Relaxed surfaces of MgFeBO4 (Pnma)

Miller indices refer to the conventional cell with roughly a = 9.4 Å, b = 3.1 Å, c = 9.5 Å. A slab's termination, or an adsorbate's site, needn't be the most stable one. Unless it was free, the lattice is the bulk crystal's, which may come from another functional.

A (210) slab (16 B, 16 Fe, 16 Mg and 64 O atoms), relaxed in r2SCAN+U:
112
Lattice="9.3937 0 0 0 11.1467 0 0 0 23.336" pbc="T T F"
O 2.419 1.533 7.218
O 1.029 4.182 7.207
O 2.278 7.106 7.218
O 3.667 9.755 7.207
O 5.937 4.131 7.252
O 8.152 9.705 7.252
O 9.388 1.476 7.396
O 4.702 7.049 7.397
B 1.231 0.903 7.583
B 3.465 6.476 7.584
Mg 2.854 3.43 7.75
Mg 1.843 9.003 7.75
Fe 3.855 0.363 7.928
B 5.905 3.006 7.95
Fe 8.86 3.328 7.873
Fe 0.842 5.936 7.928
B 8.186 8.579 7.95
Fe 5.23 8.901 7.873
Mg 7.751 0.324 7.974
Mg 6.34 5.897 7.974
O 1.364 10.861 8.25
O 3.333 5.287 8.251
O 4.667 2.419 8.35
O 7.098 2.361 8.354
O 8.331 5.219 8.361
O 6.993 7.934 8.354
O 0.03 7.993 8.35
O 5.759 10.793 8.361
O 3.619 0.349 9.839
O 2.374 3.189 9.786
O 9.361 3.162 9.844
O 1.078 5.922 9.839
O 4.73 8.735 9.844
O 2.323 8.763 9.786
O 8.138 0.259 9.907
O 5.952 5.832 9.907
B 1.195 2.572 10.197
B 3.501 8.145 10.197
Fe 8.66 5.148 10.298
Mg 2.967 5.2 10.261
Fe 5.43 10.721 10.298
Mg 1.729 10.774 10.261
Fe 4.071 2.196 10.39
Fe 0.626 7.77 10.39
Mg 7.63 2.094 10.498
Mg 6.461 7.668 10.498
B 5.888 4.694 10.612
B 8.203 10.267 10.612
O 1.225 1.442 10.902
O 4.659 4.129 10.946
O 3.472 7.015 10.902
O 0.037 9.703 10.946
O 5.784 1.364 10.996
O 7.075 4.079 11.008
O 8.306 6.937 10.996
O 7.015 9.653 11.008
O 3.609 2.07 12.34
O 2.378 4.928 12.328
O 1.087 7.644 12.34
O 2.318 10.501 12.328
O 8.168 1.992 12.434
O 9.356 4.878 12.39
O 5.922 7.565 12.434
O 4.734 10.451 12.39
B 1.191 4.314 12.724
B 3.506 9.887 12.724
Mg 1.764 1.34 12.838
Mg 2.933 6.913 12.838
Fe 5.322 1.238 12.946
Fe 8.768 6.812 12.946
Fe 3.963 3.86 13.038
Fe 0.733 9.433 13.038
B 8.198 0.862 13.139
Mg 7.664 3.807 13.074
B 5.892 6.436 13.139
Mg 6.426 9.38 13.075
O 1.255 3.175 13.429
O 3.441 8.749 13.429
O 0.033 0.272 13.492
O 5.775 3.085 13.497
O 4.664 5.846 13.492
O 8.316 8.659 13.497
O 7.019 0.245 13.55
O 7.071 5.818 13.55
O 4.727 1.015 14.986
O 2.296 1.073 14.982
O 3.634 3.788 14.975
O 2.401 6.647 14.982
O 9.364 6.588 14.986
O 1.062 9.362 14.975
O 8.03 3.72 15.085
O 6.061 9.293 15.086
B 3.489 0.428 15.386
Mg 1.643 3.11 15.362
Fe 5.538 3.071 15.408
B 1.208 6.002 15.386
Fe 8.552 8.644 15.408
Mg 3.054 8.684 15.362
Fe 0.533 0.106 15.463
Fe 4.163 5.68 15.463
Mg 6.54 0.005 15.586
Mg 7.551 5.578 15.586
B 8.162 2.532 15.752
B 5.928 8.105 15.753
O 0.006 1.958 15.939
O 4.691 7.532 15.94
O 6.975 1.902 16.118
O 5.726 4.826 16.129
O 1.241 4.876 16.084
O 7.116 7.475 16.118
O 3.456 10.449 16.084
O 8.364 10.399 16.129
